Relaxed structures: Sc2CrIr5B2

In Sc2CrIr5B2, one Cr atom in 4 was replaced by V or Mo. All runs used one cell of 40 atoms, in which the atoms and the lattice relaxed.

V substituting for Cr in Sc2CrIr5B2 (P4/mbm), 1 in 4, spin-polarized, relaxed in r2SCAN:
{"group": "P4/m", "cell": {"a": 9.353, "c": 6.131}, "sites": [["B", "4j", 0.1254, 0.3795, 0], ["B", "4k", 0.123, 0.3761, 0.5], ["Cr", "1b", 0, 0, 0.5], ["Cr", "1c", 0.5, 0.5, 0], ["Cr", "1d", 0.5, 0.5, 0.5], ["Ir", "4i", 0, 0.5, 0.2509], ["Ir", "8l", 0.0698, 0.2169, 0.2446], ["Ir", "8l", 0.282, 0.4287, 0.2523], ["Sc", "4j", 0.179, 0.6735, 0], ["Sc", "4k", 0.1754, 0.6781, 0.5], ["V", "1a", 0, 0, 0]]}

V substituting for Cr in Sc2CrIr5B2 (P4/mbm), 1 in 4, spin-polarized, relaxed in PBEsol:
{"group": "P4/m", "cell": {"a": 9.242, "c": 6.166}, "sites": [["B", "4j", 0.1254, 0.3801, 0], ["B", "4k", 0.122, 0.3763, 0.5], ["Cr", "1b", 0, 0, 0.5], ["Cr", "1c", 0.5, 0.5, 0], ["Cr", "1d", 0.5, 0.5, 0.5], ["Ir", "4i", 0, 0.5, 0.2506], ["Ir", "8l", 0.0705, 0.2159, 0.2452], ["Ir", "8l", 0.2836, 0.4288, 0.2532], ["Sc", "4j", 0.1785, 0.6734, 0], ["Sc", "4k", 0.1746, 0.6781, 0.5], ["V", "1a", 0, 0, 0]]}

Mo substituting for Cr in Sc2CrIr5B2 (P4/mbm), 1 in 4, spin-polarized, relaxed in r2SCAN:
{"group": "P4/m", "cell": {"a": 9.344, "c": 6.196}, "sites": [["B", "4j", 0.1257, 0.3816, 0], ["B", "4k", 0.1242, 0.3795, 0.5], ["Cr", "1b", 0, 0, 0.5], ["Cr", "1c", 0.5, 0.5, 0], ["Cr", "1d", 0.5, 0.5, 0.5], ["Ir", "4i", 0, 0.5, 0.2509], ["Ir", "8l", 0.0712, 0.2189, 0.246], ["Ir", "8l", 0.2821, 0.4292, 0.252], ["Mo", "1a", 0, 0, 0], ["Sc", "4j", 0.1796, 0.6726, 0], ["Sc", "4k", 0.1762, 0.6774, 0.5]]}

Mo substituting for Cr in Sc2CrIr5B2 (P4/mbm), 1 in 4, spin-polarized, relaxed in PBEsol:
{"group": "P4/m", "cell": {"a": 9.252, "c": 6.205}, "sites": [["B", "4j", 0.1253, 0.3807, 0], ["B", "4k", 0.1246, 0.3799, 0.5], ["Cr", "1b", 0, 0, 0.5], ["Cr", "1c", 0.5, 0.5, 0], ["Cr", "1d", 0.5, 0.5, 0.5], ["Ir", "4i", 0, 0.5, 0.2507], ["Ir", "8l", 0.0718, 0.2181, 0.2483], ["Ir", "8l", 0.2836, 0.4296, 0.2514], ["Mo", "1a", 0, 0, 0], ["Sc", "4j", 0.1787, 0.6734, 0], ["Sc", "4k", 0.1762, 0.6768, 0.5]]}
